Relaxed surfaces of TaZn2 (Fd-3m)

Miller indices refer to the conventional cell with roughly a = 7.0 Å. A slab's termination, or an adsorbate's site, needn't be the most stable one. Unless it was free, the lattice is the bulk crystal's, which may come from another functional.

A (111) slab (8 Ta and 16 Zn atoms), relaxed in r2SCAN+rVV10 with the first 8 atoms held:
24
Lattice="4.9598 0 0 -2.4799 4.2954 0 0 0 29.5802" pbc="T T F"
Ta -1.24 3.579 13.018
Zn 3.72 0.716 13.525
Ta 1.24 2.148 14.031
Zn 0 0 15.549
Zn 2.48 0 15.549
Zn -1.24 2.148 15.549
Ta 1.24 2.148 17.068
Zn -1.24 3.579 17.574
Zn 1.24 0.712 7.488
Zn -0.003 2.865 7.488
Zn 2.483 2.865 7.488
Ta 3.72 0.716 8.94
Zn 1.24 2.148 9.504
Ta -1.24 3.579 9.945
Zn -0.003 1.43 11.507
Zn 2.483 1.43 11.507
Zn 1.24 3.583 11.507
Ta 3.72 0.716 18.087
Zn 1.24 0.731 19.613
Zn 0.013 2.856 19.613
Zn 2.467 2.856 19.613
Ta 3.72 0.716 21.039
Zn 1.24 2.148 21.925
Ta -1.24 3.579 21.95

A (110) slab (10 Ta and 20 Zn atoms), relaxed in r2SCAN+rVV10 with the first 12 atoms held:
30
Lattice="4.9598 0 0 0 7.0143 0 0 0 26.0597" pbc="T T F"
Ta 1.24 0.877 11.17
Zn 0 3.507 11.17
Zn 2.48 3.507 11.17
Ta 3.72 6.137 11.17
Zn 3.72 1.754 12.41
Zn 1.24 5.261 12.41
Zn 0 0 13.65
Zn 2.48 0 13.65
Ta 1.24 2.63 13.65
Ta 3.72 4.384 13.65
Zn 3.72 1.754 14.89
Zn 1.24 5.261 14.89
Zn 3.72 2.16 7.437
Zn 1.24 4.854 7.437
Zn 0 0 8.493
Zn 2.48 0 8.493
Ta 1.24 2.629 8.813
Ta 3.72 4.385 8.813
Zn 3.72 1.667 9.933
Zn 1.24 5.347 9.933
Ta 1.24 0.924 16.144
Zn 0 3.507 16.065
Zn 2.48 3.507 16.065
Ta 3.72 6.09 16.144
Zn 3.72 1.784 17.508
Zn 1.24 5.231 17.508
Ta 1.24 2.57 18.358
Ta 3.72 4.444 18.358
Zn 0 0 18.694
Zn 2.48 0 18.694

A (311) slab (20 Ta and 40 Zn atoms), relaxed in r2SCAN+rVV10:
60
Lattice="8.5907 0 0 2.8636 9.4974 0 0 0 25.4744" pbc="T T F"
Zn 5.13 4.935 7.575
Zn 7.253 4.294 8.333
Zn 2.928 4.299 8.386
Zn 3.623 6.673 8.394
Zn 8.383 9.123 8.387
Ta 7.808 1.516 8.46
Zn 2.336 1.847 8.483
Ta 9.253 6.293 8.46
Zn 4.469 9.047 8.494
Ta 5.144 2.388 8.896
Ta 6.522 7.049 8.902
Zn 10.723 8.429 9.405
Zn 9.344 3.649 9.454
Ta 3.607 0.203 10.373
Ta 5.071 4.949 10.436
Zn 6.441 0.617 10.648
Zn 7.185 3.048 10.648
Zn 2.875 3.055 10.595
Zn 7.886 5.364 10.641
Zn 4.261 7.744 10.605
Zn 8.609 7.793 10.645
Ta 0.678 1.089 10.816
Ta 2.113 5.836 10.817
Zn 5.014 2.365 11.725
Zn 6.444 7.132 11.714
Ta 9.312 3.658 12.461
Ta 10.738 8.428 12.47
Zn 2.857 1.723 12.715
Zn 7.164 1.729 12.739
Zn 3.579 4.101 12.737
Zn 8.586 6.473 12.736
Zn 5.011 8.85 12.737
Zn 4.302 6.479 12.759
Ta 6.438 4.544 13.013
Ta 7.876 9.271 13.005
Zn 2.144 5.837 13.749
Zn 0.715 1.07 13.761
Ta 5.046 2.366 14.657
Ta 6.481 7.113 14.658
Zn 7.141 0.41 14.83
Zn 7.864 2.838 14.833
Zn 8.565 5.154 14.826
Zn 9.308 7.585 14.826
Zn 2.898 0.459 14.869
Zn 4.284 5.147 14.879
Ta 2.088 3.253 15.038
Ta 3.552 8 15.102
Zn 6.405 4.554 16.02
Zn 7.891 9.271 16.07
Ta 0.637 1.153 16.572
Ta 2.015 5.814 16.579
Ta 6.496 1.909 17.014
Zn 4.823 6.355 16.991
Ta 7.942 6.686 17.014
Zn 5.554 8.652 16.98
Zn 3.536 1.53 17.08
Zn 4.231 3.904 17.089
Zn 8.496 3.908 17.142
Zn 10.231 8.577 17.087
Zn 2.029 3.267 17.899

A (100) slab (16 Ta and 32 Zn atoms), relaxed in r2SCAN+rVV10:
48
Lattice="7.0143 0 0 0 7.0143 0 0 0 28.9286" pbc="T T F"
Ta 6.137 0.877 7.82
Zn 3.524 0.076 8.245
Zn 1.736 1.677 8.245
Zn 6.938 3.49 8.245
Zn 5.337 5.278 8.245
Ta 4.466 2.548 9.229
Ta 0.795 6.22 9.229
Zn 1.763 3.516 9.977
Zn 3.498 5.252 9.977
Zn 0.035 1.789 10.168
Zn 5.226 6.979 10.168
Ta 2.63 0.877 10.956
Ta 6.137 4.384 10.956
Zn 3.496 3.518 11.81
Zn 1.764 5.25 11.81
Zn 5.256 1.759 11.866
Zn 0.005 7.009 11.866
Ta 0.887 2.641 12.702
Ta 4.373 6.127 12.702
Zn 3.494 1.768 13.591
Zn 5.247 3.521 13.591
Zn 0.014 5.247 13.591
Zn 1.767 7 13.591
Ta 6.137 0.877 14.458
Ta 2.63 4.384 14.47
Zn 3.521 0.013 15.338
Zn 1.74 1.74 15.338
Zn 7.001 3.493 15.338
Zn 5.274 5.275 15.338
Ta 4.395 2.62 16.226
Ta 0.866 6.148 16.226
Zn 5.272 0.011 17.118
Zn 7.003 1.743 17.118
Zn 1.749 3.502 17.063
Zn 3.512 5.266 17.063
Ta 2.63 0.877 17.972
Ta 6.137 4.384 17.972
Zn 3.542 3.472 18.76
Zn 1.718 5.296 18.76
Zn 7.005 0.009 18.951
Zn 5.27 1.745 18.951
Ta 0.959 2.712 19.7
Ta 4.302 6.055 19.7
Zn 3.431 1.771 20.684
Zn 5.243 3.583 20.684
Zn 0.017 5.185 20.684
Zn 1.83 6.997 20.684
Ta 2.63 4.384 21.108

A (211) slab (16 Ta and 32 Zn atoms), relaxed in r2SCAN+rVV10:
48
Lattice="4.9598 0 0 0 12.1491 0 0 0 26.3543" pbc="T T F"
Zn 0.512 2.186 7.64
Zn 1.234 5.901 8.026
Zn 3.799 0.081 8.22
Ta 3.728 4.751 8.36
Ta 3.705 7.431 8.396
Zn 4.933 10.125 8.834
Zn 2.484 10.175 8.828
Zn 3.559 2.134 9.413
Zn 1.233 8.085 9.466
Ta 1.225 0.495 9.627
Ta 1.2 3.62 9.697
Zn 0.009 6.103 10.401
Zn 2.427 6.092 10.392
Ta 3.693 8.565 10.991
Zn 1.221 10.101 10.999
Ta 3.695 11.685 10.997
Zn 3.696 4.058 11.078
Zn 2.465 2.016 11.727
Zn 4.93 2.013 11.68
Zn 1.214 12.131 12.444
Ta 1.213 4.559 12.478
Zn 3.684 6.083 12.517
Ta 1.211 7.595 12.498
Zn 2.446 10.119 13.186
Zn 4.926 10.13 13.168
Zn 1.204 2.016 13.837
Ta 3.691 0.505 13.857
Ta 3.693 3.541 13.876
Zn 3.694 8.117 13.91
Zn 4.945 6.084 14.627
Zn 2.45 6.087 14.674
Zn 1.216 4.042 15.276
Ta 1.215 8.563 15.358
Zn 3.701 10.147 15.355
Ta 1.213 11.684 15.364
Zn 2.489 1.996 15.953
Zn 4.907 2.008 15.962
Ta 3.68 4.479 16.657
Ta 3.704 7.605 16.727
Zn 3.713 0.014 16.888
Zn 1.079 5.965 16.942
Zn 0.004 10.073 17.526
Zn 2.453 10.123 17.521
Ta 1.225 0.669 17.958
Ta 1.248 3.349 17.995
Zn 1.319 8.019 18.134
Zn 3.714 2.199 18.328
Zn 2.992 5.913 18.714

A (331) slab (14 Ta and 28 Zn atoms), relaxed in r2SCAN+rVV10 with the first 15 atoms held:
42
Lattice="4.9598 0 0 2.4799 10.8097 0 0 0 26.1643" pbc="T T F"
Ta 6.2 8.818 11.272
Zn 3.72 2.56 11.473
Ta 3.72 7.112 11.674
Zn 2.48 4.551 12.278
Zn 4.96 4.551 12.278
Zn 3.72 9.956 12.278
Ta 1.24 1.991 12.881
Zn 6.2 6.543 13.082
Ta 3.72 0.284 13.283
Zn 3.72 3.129 13.887
Zn 2.48 8.534 13.887
Zn 4.96 8.534 13.887
Ta 3.72 5.974 14.49
Zn 3.72 10.525 14.691
Ta 1.24 4.267 14.892
Zn 2.47 3.327 7.464
Zn 4.97 3.327 7.464
Ta 1.24 0.901 8.286
Zn 1.24 5.337 8.28
Ta 6.2 9.963 8.716
Zn 3.72 1.88 8.956
Zn 2.485 7.381 9.004
Zn 4.955 7.381 9.004
Ta 3.72 4.815 9.628
Zn 3.72 9.362 9.742
Ta 1.24 3.091 10.096
Zn 2.479 0.572 10.738
Zn 4.96 0.572 10.738
Zn 6.2 5.979 10.672
Zn 2.469 1.691 15.467
Zn 4.971 1.691 15.467
Zn 6.2 7.059 15.522
Ta 6.2 9.985 16.028
Zn 3.72 3.769 16.264
Ta 3.72 8.267 16.411
Zn 1.24 0.122 17.339
Zn 2.478 5.735 17.276
Zn 4.962 5.735 17.276
Ta 1.24 3.041 17.547
Zn 6.2 8.077 17.84
Ta 3.72 1.438 17.897
Zn 3.72 3.913 18.794

A (210) slab (28 Ta and 56 Zn atoms), relaxed in r2SCAN+rVV10:
84
Lattice="8.5907 0 0 -2.8636 12.8063 0 0 0 25.8791" pbc="T T F"
Zn 7.801 0.229 7.513
Zn 6.379 6.453 7.472
Zn 5.72 1.332 8.138
Ta -0.034 4.84 8.103
Zn 6.021 11.002 8.147
Ta 2.869 11.275 8.146
Zn 2.967 4.842 8.202
Zn 0.074 7.614 8.173
Ta 5.825 4.19 8.768
Ta 0.113 10.487 8.805
Zn 3.64 2.336 8.899
Zn 7.877 2.275 8.869
Zn 2.162 8.596 8.878
Zn 6.5 8.648 8.872
Ta 1.433 0.317 9.445
Ta 4.386 6.731 9.508
Zn 4.21 0.044 9.666
Zn 1.47 3.182 9.718
Zn 4.329 9.564 9.702
Zn -1.392 6.479 9.891
Ta 1.422 6.067 10.169
Ta 4.287 12.414 10.201
Zn 3.569 4.175 10.591
Zn -2.156 10.529 10.582
Zn -0.689 4.142 10.657
Zn 2.178 10.545 10.661
Ta 5.714 2.27 10.975
Ta 0.013 8.685 11.003
Zn -0.02 1.896 11.303
Zn 2.87 8.306 11.337
Zn 5.745 5.134 11.426
Zn 0.005 11.553 11.388
Ta 2.839 1.615 11.704
Ta 5.712 8.001 11.75
Zn -2.154 12.477 12.142
Zn 2.14 12.523 12.121
Zn -0.7 6.071 12.212
Zn 3.589 6.078 12.175
Ta 1.436 4.177 12.536
Ta 4.296 10.571 12.554
Zn 7.149 0.642 12.931
Zn 4.295 3.842 12.94
Zn 1.442 7.042 12.948
Zn -1.432 10.245 12.94
Ta 7.154 3.507 13.344
Ta 1.431 9.919 13.325
Zn 0.7 1.613 13.667
Zn 5.002 1.606 13.704
Zn -0.709 8.013 13.737
Zn 3.587 7.967 13.758
Ta 0.015 12.489 14.129
Ta 5.752 6.069 14.175
Zn 2.845 2.55 14.453
Zn 5.722 8.937 14.491
Zn 2.857 12.184 14.542
Zn 0.02 5.788 14.576
Ta 2.876 5.414 14.905
Ta 5.714 11.805 14.877
Zn 0.689 3.542 15.222
Zn 3.549 9.945 15.218
Zn 5.021 3.509 15.288
Zn -0.707 9.961 15.297
Ta 7.169 1.617 15.71
Ta 1.44 8.076 15.678
Zn 1.392 1.205 15.988
Zn 7.121 4.502 16.161
Zn 4.381 7.64 16.214
Zn 1.398 10.926 16.177
Ta 4.205 0.953 16.371
Ta -1.433 7.367 16.434
Zn 4.951 5.348 16.98
Zn 0.714 5.409 17.01
Zn -0.773 11.842 17.007
Zn 3.565 11.894 17.001
Ta 2.766 3.493 17.111
Ta 5.614 10.003 17.074
Zn 8.516 0.07 17.706
Zn 5.624 2.842 17.677
Zn 2.871 6.352 17.742
Ta 2.858 9.215 17.733
Zn -0.294 9.488 17.732
Ta 0.034 2.844 17.776
Zn 2.211 1.231 18.407
Zn 0.79 7.455 18.366
